Relaxed structures from a DFT study of an N vacancy near the interface of Si3N4 on Si(001)

They can include metastable forms and reference structures, such as a clean host or a free molecule. Learned potentials proposed many of the starting structures, and made any amorphous part.

A periodic cell (H18N71Si163, charge +3), relaxed in r2SCAN:
252
Lattice="11.5491 0 0 0 11.5491 0 0.5542 0.4135 28.1478" pbc="T T T"
N 6.882 3.54 0.025
N 11.446 4.979 0.117
Si 6.581 8.935 0.082
N 6.602 10.624 0.228
H 0.154 5.946 0.281
N 4.067 3.866 0.439
N 4.174 0.273 0.554
Si 9.837 0.411 0.898
Si 9.732 8.472 0.925
Si 9.951 4.537 0.978
Si 2.508 3.422 1.121
Si 5.655 3.793 1.211
Si 2.564 11.525 1.207
Si 2.818 7.714 1.321
Si 5.621 11.432 1.455
Si 5.214 7.828 1.569
Si 9.992 2.371 2.264
Si 2.144 5.649 2.342
Si 9.772 6.388 2.364
Si 5.89 5.799 2.517
Si 9.642 10.154 2.513
Si 6.008 1.931 2.603
Si 2.169 9.632 2.565
Si 2.269 1.796 2.709
Si 5.694 9.673 2.958
Si 8.051 2.156 3.748
Si 0.195 6.046 3.689
Si 0.224 2.15 3.818
Si 7.884 6.045 3.769
Si 0.111 9.87 3.774
Si 3.971 5.761 3.896
Si 7.811 9.851 3.962
Si 4.147 1.926 4.061
Si 3.815 9.732 4.238
Si 0.189 4.119 5.132
Si 7.937 4.081 5.13
Si 0.167 0.216 5.208
Si 7.9 0.267 5.243
Si 0.172 7.915 5.151
Si 7.852 7.881 5.247
Si 4.045 3.921 5.319
Si 3.951 7.685 5.333
Si 4.002 0.116 5.509
Si 9.834 4.059 6.531
Si 9.812 0.176 6.612
Si 2.067 4.034 6.583
Si 6.027 4.028 6.568
Si 2.018 7.845 6.625
Si 5.933 7.837 6.607
Si 9.808 7.86 6.555
Si 2.01 0.202 6.7
Si 6.014 0.181 6.69
Si 9.811 2.148 7.928
Si 9.809 5.953 7.947
Si 5.975 2.14 7.985
Si 2.034 2.151 7.998
Si 2.056 5.933 7.978
Si 5.964 5.926 7.968
Si 2.068 9.77 7.985
Si 5.972 9.754 7.981
Si 9.807 9.769 7.959
Si 7.907 2.149 9.321
Si 4.008 2.155 9.296
Si 7.887 5.95 9.319
Si 11.704 5.939 9.348
Si 4.011 5.961 9.294
Si 7.885 9.736 9.343
Si 4.019 9.77 9.308
Si 11.681 2.152 9.357
Si 11.71 9.743 9.358
Si 4.013 0.183 10.589
Si 7.885 0.181 10.604
Si 11.715 0.178 10.628
Si 3.994 4.068 10.678
Si 7.871 4.06 10.716
Si 11.71 4.061 10.745
Si 4.013 7.849 10.701
Si 7.867 7.822 10.743
Si 11.726 7.827 10.756
Si 5.941 0.222 11.921
Si 2.103 0.205 11.953
Si 5.908 4.089 12.042
Si 9.793 11.672 11.968
Si 2.109 4.084 12.091
Si 9.788 4.074 12.095
Si 2.121 7.83 12.124
Si 5.914 7.827 12.101
Si 9.791 7.785 12.117
Si 2.141 2.107 13.338
Si 5.871 2.125 13.304
Si 9.793 2.059 13.266
Si 2.072 9.859 13.324
Si 5.974 9.867 13.271
Si 9.789 9.767 13.355
Si 2.138 5.932 13.595
Si 5.875 5.913 13.557
Si 9.793 5.918 13.595
Si 7.834 2.019 14.535
Si 11.729 2.028 14.586
Si 4.045 10.021 14.576
Si 7.849 9.745 14.685
Si 11.711 9.778 14.71
Si 4.015 2.2 14.789
Si 7.797 5.842 14.926
Si 11.764 5.923 14.98
Si 4.021 5.924 15.114
Si 7.841 11.723 15.935
Si 4.123 8.214 15.968
Si 11.634 11.732 16.003
Si 4.016 0.286 16.117
Si 7.849 3.736 16.084
Si 11.71 3.797 16.087
Si 7.771 7.867 16.14
Si 11.844 7.978 16.231
Si 3.989 3.809 16.57
H 9.615 9.796 17.11
Si 9.689 0.689 17.28
Si 9.789 3.16 17.273
Si 9.747 8.308 17.289
Si 2.365 8.688 17.395
Si 6.012 11.706 17.429
Si 1.992 11.796 17.402
Si 5.905 8.527 17.471
Si 6.153 3.204 17.667
Si 1.803 3.315 17.728
N 6.065 10.128 18.187
N 2.104 10.256 18.251
N 6.24 1.54 18.51
N 1.618 1.644 18.474
N 2.77 7.448 18.548
N 5.659 7.375 18.742
H 6.378 6.657 18.798
N 9.798 3.995 18.863
N 6.639 4.337 18.945
N 1.334 4.537 18.925
H 11.582 7.208 18.9
H 6.77 10.086 18.933
N 4.014 5.112 19.439
Si 4.178 6.844 19.409
N 11.141 9.901 19.443
Si 9.938 11.166 19.392
Si 1.354 7.349 19.541
Si 9.831 8.719 19.588
Si 8.219 4.066 19.662
Si 11.328 4.256 19.739
Si 1.254 10.162 19.799
Si 0.788 1.376 20.058
N 8.746 10.084 20.079
N 10.675 0.87 20.241
Si 5.366 4.321 20.195
Si 6.385 1.707 20.29
Si 2.465 4.902 20.258
H 10.055 1.655 20.412
N 7.813 2.624 20.615
N 0.509 2.939 20.649
N 1.644 8.747 20.556
N 5.079 2.736 20.74
N 1.741 6.342 20.814
N 1.613 11.548 20.82
N 9.28 7.764 20.953
H 4.05 10.175 20.952
N 8.382 5.052 21.074
H 6.08 8.714 21.119
N 10.947 5.083 21.242
N 4.159 7.189 21.187
Si 2.577 7.725 21.531
Si 8.347 9.229 21.544
H 6.498 5.837 21.598
N 6.005 0.671 21.688
N 5.782 5.124 21.674
Si 9.587 6.153 21.651
N 6.631 9.304 21.743
N 3.076 4.391 21.818
N 4.028 10.413 21.945
Si 11.241 3.511 22.026
Si 8.282 3.598 21.984
Si 4.278 5.717 22.214
Si 2.685 11.487 22.243
Si 4.877 1.938 22.29
N 3.167 1.586 22.426
N 9.777 2.805 22.365
H 11.592 8.738 22.443
Si 5.721 10.64 22.362
H 11.189 11.552 22.724
Si 2.471 3.131 22.837
N 11.303 7.948 23.01
N 2.405 8.069 23.119
N 0.793 3.058 23.209
N 9.014 9.542 23.162
N 9.28 6.404 23.394
N 8.325 0.876 23.748
N 7.958 3.776 23.705
N 11.018 11.513 23.73
Si 9.815 8.064 23.782
N 2.151 10.835 23.832
Si 9.108 2.408 23.872
N 4.212 5.955 23.922
Si 1.086 7.426 23.921
Si 9.397 11.046 24.023
N 1.338 5.793 24.118
N 6.061 10.752 24.117
H 4.368 7.845 24.339
Si 2.65 9.233 24.32
N 3.029 3.544 24.383
H 0.579 5.274 24.55
Si 8.387 5.309 24.462
Si 2.815 5.213 24.75
Si 11.98 2.735 24.828
N 4.245 8.76 24.771
Si 0.858 11.536 24.774
Si 7.152 11.837 24.819
Si 4.482 2.778 24.9
N 7.051 6.295 24.876
Si 5.508 5.614 24.992
N 10.267 2.479 25.062
N 1.358 8.453 25.307
Si 5.494 9.672 25.369
N 1.318 1.486 25.505
N 10.054 8.454 25.504
N 5.268 4.084 25.711
N 8.601 10.863 25.684
N 11.937 4.052 25.919
N 9.12 4.877 25.994
N 11.813 10.752 26.136
N 3.979 1.695 26.192
Si 10.294 3.697 26.239
Si 11.629 9.059 26.24
N 6.674 1.01 26.288
N 6.946 8.802 26.294
Si 8.736 9.22 26.282
N 2.833 5.311 26.489
Si 6.779 7.024 26.452
N 5.219 6.443 26.579
N 4.786 10.561 26.601
Si 2.364 1.701 26.873
Si 5.061 0.649 26.978
Si 4.464 4.977 27.034
H 4.049 10.085 27.105
Si 8.056 0.402 27.215
Si 1.438 4.535 27.152
H 10.193 3.236 27.623
Si 8.618 5.08 27.672
N 7.829 6.585 27.694
Si 12.05 11.064 27.821
N 9.207 1.26 27.939
N 2.111 3.137 27.904
N 2.098 11.857 27.933
H 8.443 7.314 28.035
H 3.005 8.306 28.034
N 8.866 9.053 27.993
N 11.63 9.241 28.007
H 7.746 2.985 28.097

A periodic cell (H18N71Si163, charge +3), relaxed in r2SCAN:
252
Lattice="11.5491 0 0 0 11.5491 0 0.5542 0.4135 28.1478" pbc="T T T"
N 6.876 3.532 0.043
N 11.425 5.022 0.097
Si 6.564 8.943 0.068
H 0.104 6 0.242
N 6.583 10.627 0.206
N 4.046 3.905 0.47
N 4.147 0.187 0.654
Si 9.738 0.433 0.834
Si 9.937 4.554 0.968
Si 9.717 8.452 0.972
Si 2.483 3.442 1.148
Si 5.648 3.784 1.222
Si 2.809 7.718 1.343
Si 2.526 11.509 1.28
Si 5.648 11.396 1.476
Si 5.207 7.821 1.562
Si 9.974 2.365 2.244
Si 2.127 5.655 2.36
Si 9.77 6.379 2.392
Si 5.883 5.794 2.521
Si 9.628 10.171 2.517
Si 6.001 1.913 2.605
Si 2.143 9.612 2.612
Si 2.264 1.81 2.737
Si 5.712 9.64 2.976
Si 8.045 2.155 3.745
Si 0.186 6.04 3.708
Si 0.205 2.148 3.811
Si 7.875 6.038 3.779
Si 0.084 9.872 3.792
Si 3.967 5.756 3.9
Si 7.817 9.843 3.982
Si 4.151 1.927 4.07
Si 3.822 9.732 4.245
Si 0.181 4.109 5.138
Si 7.933 4.073 5.135
Si 0.162 0.221 5.213
Si 7.9 0.268 5.247
Si 0.163 7.912 5.162
Si 4.049 3.918 5.324
Si 3.96 7.678 5.334
Si 7.858 7.87 5.26
Si 4.008 0.114 5.515
Si 9.83 4.054 6.534
Si 9.81 0.177 6.617
Si 2.068 4.028 6.577
Si 6.028 4.026 6.573
Si 5.936 7.835 6.611
Si 2.021 7.852 6.617
Si 9.808 7.853 6.568
Si 2.011 0.205 6.697
Si 6.017 0.183 6.696
Si 9.815 2.146 7.931
Si 9.816 5.945 7.95
Si 2.044 2.149 7.996
Si 5.98 2.14 7.991
Si 2.068 5.931 7.962
Si 5.971 5.923 7.969
Si 2.08 9.771 7.976
Si 5.98 9.753 7.981
Si 9.815 9.768 7.959
Si 7.912 2.149 9.322
Si 4.013 2.155 9.299
Si 7.893 5.95 9.317
Si 11.72 5.939 9.333
Si 4.016 5.962 9.288
Si 7.893 9.736 9.341
Si 11.724 9.744 9.347
Si 4.027 9.772 9.304
Si 11.691 2.151 9.352
Si 4.025 0.182 10.589
Si 7.898 0.178 10.6
Si 11.735 0.174 10.616
Si 4.002 4.071 10.675
Si 7.883 4.062 10.713
Si 11.732 4.065 10.731
Si 4.024 7.849 10.693
Si 7.883 7.821 10.737
Si 11.752 7.823 10.735
Si 5.955 0.219 11.915
Si 9.814 11.668 11.949
Si 2.114 0.201 11.952
Si 5.918 4.093 12.034
Si 2.119 4.088 12.09
Si 9.811 4.083 12.074
Si 2.135 7.833 12.119
Si 5.924 7.83 12.089
Si 9.82 7.784 12.087
Si 9.836 2.063 13.23
Si 2.156 2.107 13.331
Si 5.89 2.127 13.291
Si 9.825 9.755 13.328
Si 2.089 9.855 13.326
Si 5.988 9.864 13.265
Si 5.889 5.919 13.545
Si 2.153 5.937 13.594
Si 9.826 5.929 13.571
Si 7.878 2.03 14.48
Si 11.745 2.028 14.581
Si 7.887 9.72 14.643
Si 4.061 10.021 14.574
Si 11.723 9.778 14.709
Si 4.032 2.197 14.771
Si 7.83 5.868 14.884
Si 11.778 5.93 14.98
Si 4.037 5.929 15.107
Si 7.914 11.713 15.842
Si 7.929 3.766 16.006
Si 4.122 8.218 15.975
Si 11.658 11.731 16.004
Si 4.032 0.292 16.112
Si 11.734 3.797 16.082
Si 7.781 7.867 16.134
Si 11.837 7.982 16.242
Si 4.012 3.808 16.547
H 9.602 9.791 17.143
Si 9.7 0.682 17.266
Si 9.816 3.161 17.27
Si 9.739 8.302 17.314
Si 6.099 11.709 17.298
Si 2.352 8.693 17.392
Si 2.004 11.794 17.404
Si 6.241 3.244 17.54
Si 5.917 8.554 17.451
Si 1.815 3.309 17.725
N 6.131 10.168 18.122
N 6.444 1.56 18.329
N 2.1 10.256 18.263
N 1.63 1.641 18.488
N 2.762 7.465 18.556
N 5.646 7.47 18.777
N 9.812 4.009 18.864
N 6.691 4.363 18.857
N 1.33 4.522 18.932
H 11.583 7.204 18.924
H 6.848 10.131 18.858
H 6.468 6.983 19.119
N 3.995 5.153 19.365
Si 4.176 6.88 19.402
Si 9.92 11.154 19.39
N 11.122 9.886 19.456
Si 8.239 4.124 19.644
Si 1.356 7.352 19.559
Si 9.804 8.719 19.624
Si 11.332 4.254 19.763
Si 1.235 10.141 19.796
Si 0.759 1.372 20.045
Si 5.355 4.332 20.006
Si 6.503 1.723 20.062
N 8.732 10.092 20.123
N 10.651 0.875 20.218
Si 2.47 4.904 20.23
N 5.008 2.673 20.27
H 10.035 1.665 20.378
N 7.795 2.68 20.602
N 1.657 8.743 20.581
N 0.494 2.925 20.664
N 1.753 6.33 20.822
N 1.572 11.536 20.812
H 3.967 10.16 20.907
N 9.285 7.787 21.008
N 8.388 5.086 21.078
H 6.107 8.763 21.084
N 4.177 7.144 21.195
N 10.949 5.072 21.276
N 5.908 0.614 21.359
Si 4.555 1.641 21.457
N 5.758 4.967 21.563
H 6.577 5.57 21.565
Si 2.595 7.7 21.55
Si 8.348 9.254 21.622
Si 9.604 6.174 21.693
N 3.108 4.323 21.754
N 6.616 9.311 21.78
N 3.981 10.44 21.888
Si 8.289 3.622 21.99
Si 11.248 3.49 22.056
Si 4.321 5.645 22.175
N 3.153 1.541 22.33
Si 5.678 10.648 22.324
Si 2.579 11.405 22.252
N 9.764 2.796 22.389
H 11.631 8.729 22.497
Si 2.524 3.114 22.836
H 10.978 11.576 22.831
N 11.323 7.95 23.07
N 2.427 8.064 23.134
N 0.841 3.038 23.227
N 8.961 9.566 23.253
N 9.291 6.43 23.422
N 7.948 3.837 23.699
Si 9.827 8.1 23.841
N 2.051 10.821 23.82
N 10.841 11.561 23.842
N 8.13 1.004 23.918
Si 9.066 2.442 23.913
N 4.268 5.897 23.881
Si 1.127 7.386 23.948
N 5.947 10.967 24.031
N 1.421 5.739 24.078
H 4.476 7.966 24.213
Si 9.169 11.12 24.213
N 3.213 3.451 24.334
Si 2.659 9.226 24.345
H 0.66 5.227 24.518
Si 8.388 5.355 24.48
Si 6.475 1.025 24.575
Si 2.894 5.139 24.728
N 4.313 8.85 24.687
Si 11.967 2.731 24.847
Si 0.758 11.539 24.798
N 7.047 6.332 24.886
Si 5.521 5.63 25.017
N 10.257 2.533 25.068
Si 4.589 2.708 25.118
N 1.408 8.399 25.347
Si 5.541 9.82 25.305
N 1.288 1.479 25.546
N 10.094 8.401 25.565
N 5.295 4.121 25.795
N 11.947 4.077 25.905
N 8.796 10.851 25.888
N 9.108 4.904 26.009
Si 10.3 3.743 26.248
N 11.89 10.694 26.168
N 6.573 0.991 26.32
N 6.978 8.86 26.291
Si 11.663 9.014 26.275
N 3.933 1.713 26.376
Si 6.758 7.092 26.446
Si 8.816 9.23 26.364
N 2.846 5.27 26.464
N 5.189 6.503 26.565
N 4.74 10.562 26.584
Si 2.299 1.702 26.961
H 4.039 9.996 27.042
Si 5.025 0.608 27.091
Si 4.47 5.03 27.07
Si 8.016 11.926 27.101
Si 1.43 4.559 27.156
H 10.226 3.267 27.632
Si 8.579 5.099 27.68
N 7.775 6.592 27.697
Si 12.006 11.044 27.849
N 9.064 1.319 27.949
N 2.047 3.166 27.955
N 11.613 9.219 28.045
N 2.034 11.87 28.024
H 7.769 2.978 28.126
H 8.376 7.316 28.079
H 2.979 8.312 28.061
N 8.847 8.997 28.074

A periodic cell (H18N71Si163, net moment 1 μB), relaxed in r2SCAN:
252
Lattice="11.5491 0 0 0 11.5491 0 0.5542 0.4135 28.1478" pbc="T T T"
N 6.883 3.527 0.039
N 11.423 5.034 0.07
Si 6.571 8.938 0.06
H 0.125 5.999 0.249
N 6.583 10.619 0.191
N 4.053 3.914 0.457
N 4.155 0.186 0.639
Si 9.736 0.448 0.83
Si 9.944 4.561 0.965
Si 9.724 8.456 0.98
Si 2.489 3.453 1.144
Si 5.653 3.785 1.217
Si 2.821 7.716 1.337
Si 2.535 11.504 1.273
Si 5.654 11.392 1.467
Si 5.216 7.819 1.556
Si 9.986 2.372 2.224
Si 2.135 5.653 2.346
Si 9.781 6.379 2.377
Si 5.891 5.793 2.514
Si 9.636 10.19 2.498
Si 6.005 1.91 2.59
Si 2.159 9.619 2.597
Si 2.272 1.807 2.716
Si 5.722 9.648 2.962
Si 8.051 2.156 3.73
Si 0.194 6.046 3.705
Si 0.209 2.148 3.801
Si 7.883 6.037 3.773
Si 0.099 9.868 3.784
Si 3.973 5.76 3.893
Si 7.834 9.833 3.971
Si 4.155 1.924 4.062
Si 3.839 9.719 4.237
Si 0.19 4.105 5.12
Si 7.939 4.07 5.123
Si 0.172 0.217 5.199
Si 7.904 0.262 5.232
Si 0.173 7.912 5.152
Si 7.864 7.869 5.25
Si 4.055 3.918 5.308
Si 3.955 7.684 5.328
Si 4.013 0.114 5.498
Si 9.836 4.053 6.525
Si 9.818 0.172 6.607
Si 2.072 4.024 6.567
Si 6.029 4.024 6.565
Si 2.029 7.834 6.619
Si 5.939 7.827 6.603
Si 9.818 7.845 6.563
Si 2.021 0.196 6.69
Si 6.021 0.179 6.689
Si 9.821 2.144 7.922
Si 9.822 5.94 7.947
Si 2.048 2.146 7.987
Si 5.985 2.14 7.984
Si 2.065 5.922 7.962
Si 5.977 5.923 7.964
Si 5.982 9.747 7.974
Si 2.079 9.759 7.972
Si 9.816 9.759 7.954
Si 4.015 2.148 9.297
Si 7.917 2.144 9.319
Si 11.698 2.145 9.35
Si 4.017 5.949 9.288
Si 7.895 5.941 9.317
Si 11.727 5.923 9.338
Si 7.894 9.731 9.339
Si 11.731 9.737 9.347
Si 4.028 9.768 9.304
Si 4.025 0.178 10.594
Si 7.901 0.176 10.6
Si 11.731 0.166 10.619
Si 4.006 4.064 10.681
Si 7.889 4.06 10.718
Si 11.732 4.056 10.74
Si 4.024 7.84 10.696
Si 7.883 7.813 10.741
Si 11.75 7.811 10.739
Si 5.959 0.216 11.919
Si 2.113 0.198 11.957
Si 5.92 4.08 12.042
Si 9.814 11.662 11.953
Si 2.122 4.076 12.101
Si 9.813 4.069 12.082
Si 2.135 7.829 12.126
Si 5.924 7.825 12.097
Si 9.821 7.776 12.09
Si 9.832 2.053 13.243
Si 5.89 2.12 13.307
Si 9.821 9.745 13.334
Si 2.09 9.853 13.337
Si 5.982 9.864 13.275
Si 2.158 2.097 13.352
Si 2.155 5.929 13.606
Si 5.886 5.911 13.555
Si 9.825 5.919 13.579
Si 7.88 2.018 14.49
Si 11.739 2.018 14.59
Si 7.887 9.713 14.643
Si 4.06 10.032 14.586
Si 11.718 9.776 14.713
Si 4.035 2.184 14.79
Si 7.832 5.854 14.888
Si 11.775 5.922 14.989
Si 4.038 5.923 15.125
Si 7.897 11.701 15.854
Si 7.919 3.755 16.017
Si 4.117 8.227 15.982
Si 11.662 11.722 16.021
Si 11.733 3.784 16.095
Si 7.773 7.857 16.134
Si 4.037 0.29 16.154
Si 11.834 7.977 16.249
Si 4.021 3.79 16.574
H 9.598 9.777 17.148
Si 9.69 0.672 17.263
Si 9.81 3.154 17.276
Si 9.729 8.287 17.315
Si 6.113 11.71 17.333
Si 2.343 8.695 17.4
Si 1.999 11.786 17.423
Si 5.918 8.551 17.453
Si 6.256 3.221 17.57
Si 1.81 3.292 17.738
N 6.128 10.154 18.141
N 6.508 1.56 18.343
N 2.081 10.247 18.282
N 1.603 1.628 18.504
N 2.76 7.466 18.559
N 5.655 7.435 18.758
N 9.808 4.008 18.869
N 6.7 4.376 18.863
N 1.33 4.512 18.94
H 6.419 6.783 18.912
H 11.582 7.189 18.916
H 6.824 10.113 18.895
N 3.996 5.152 19.358
Si 4.178 6.871 19.398
Si 9.892 11.143 19.385
N 11.096 9.873 19.451
Si 1.351 7.344 19.555
Si 9.784 8.708 19.627
Si 8.235 4.124 19.658
Si 11.328 4.245 19.767
Si 1.204 10.13 19.807
Si 5.343 4.298 20.012
Si 0.726 1.35 20.057
Si 6.496 1.73 20.108
N 8.71 10.075 20.122
N 10.609 0.871 20.215
N 5.014 2.669 20.231
Si 2.477 4.902 20.229
H 9.993 1.665 20.35
N 7.803 2.688 20.624
N 1.633 8.73 20.584
N 0.473 2.91 20.658
N 1.748 6.324 20.817
N 1.487 11.502 20.846
Si 4.264 1.319 20.916
N 9.286 7.782 21.02
H 3.91 10.067 20.95
N 8.397 5.091 21.088
H 6.107 8.753 21.093
N 5.876 0.557 21.237
N 4.169 7.147 21.187
N 10.959 5.071 21.278
H 6.567 5.602 21.527
Si 2.586 7.692 21.547
N 5.766 4.979 21.551
Si 8.329 9.246 21.627
N 3.111 4.331 21.746
Si 9.613 6.17 21.699
N 6.603 9.294 21.804
N 3.955 10.422 21.903
Si 8.293 3.629 22
Si 11.268 3.487 22.062
Si 4.324 5.636 22.161
N 3.168 1.52 22.261
Si 5.671 10.692 22.263
Si 2.563 11.426 22.257
N 9.776 2.813 22.401
H 11.641 8.723 22.492
Si 2.592 3.058 22.794
H 10.984 11.564 22.831
N 11.332 7.953 23.075
N 2.429 8.068 23.13
N 0.88 3.032 23.212
N 8.963 9.565 23.253
N 9.307 6.428 23.43
N 7.956 3.837 23.71
Si 9.835 8.103 23.841
N 2.044 10.825 23.829
N 10.841 11.558 23.841
N 8.135 1.011 23.917
Si 9.079 2.443 23.916
N 4.276 5.895 23.868
Si 1.137 7.388 23.953
N 5.947 10.988 23.996
N 1.433 5.742 24.068
H 4.486 7.986 24.179
Si 9.167 11.123 24.21
N 3.238 3.436 24.31
Si 2.664 9.237 24.334
H 0.669 5.226 24.497
Si 8.401 5.351 24.485
Si 6.466 1.04 24.56
Si 2.905 5.118 24.703
N 4.317 8.853 24.679
Si 11.994 2.738 24.826
Si 0.757 11.544 24.8
N 7.058 6.329 24.88
Si 5.528 5.63 25.003
N 10.281 2.532 25.059
Si 4.611 2.7 25.098
N 1.416 8.406 25.348
Si 5.544 9.842 25.266
N 1.294 1.483 25.546
N 10.104 8.403 25.564
N 5.306 4.122 25.782
N 11.966 4.084 25.886
N 8.8 10.85 25.884
N 9.125 4.894 26.011
Si 10.324 3.737 26.243
N 11.886 10.701 26.169
N 6.578 0.988 26.309
N 6.989 8.858 26.28
Si 11.67 9.021 26.278
N 3.942 1.722 26.371
N 2.857 5.261 26.443
Si 6.765 7.093 26.437
Si 8.822 9.229 26.362
N 5.196 6.505 26.552
N 4.746 10.57 26.556
Si 2.31 1.708 26.957
H 4.058 9.992 27.02
Si 5.032 0.612 27.081
Si 1.44 4.565 27.143
Si 4.479 5.028 27.055
Si 8.014 11.925 27.095
H 10.278 3.258 27.622
Si 8.59 5.091 27.68
N 7.785 6.585 27.683
Si 12.007 11.059 27.849
N 9.06 1.325 27.934
N 2.051 3.173 27.95
N 11.618 9.228 28.046
N 2.044 11.872 28.013
H 7.787 2.976 28.138
H 8.383 7.311 28.068
H 2.995 8.317 28.053
N 8.854 8.991 28.069
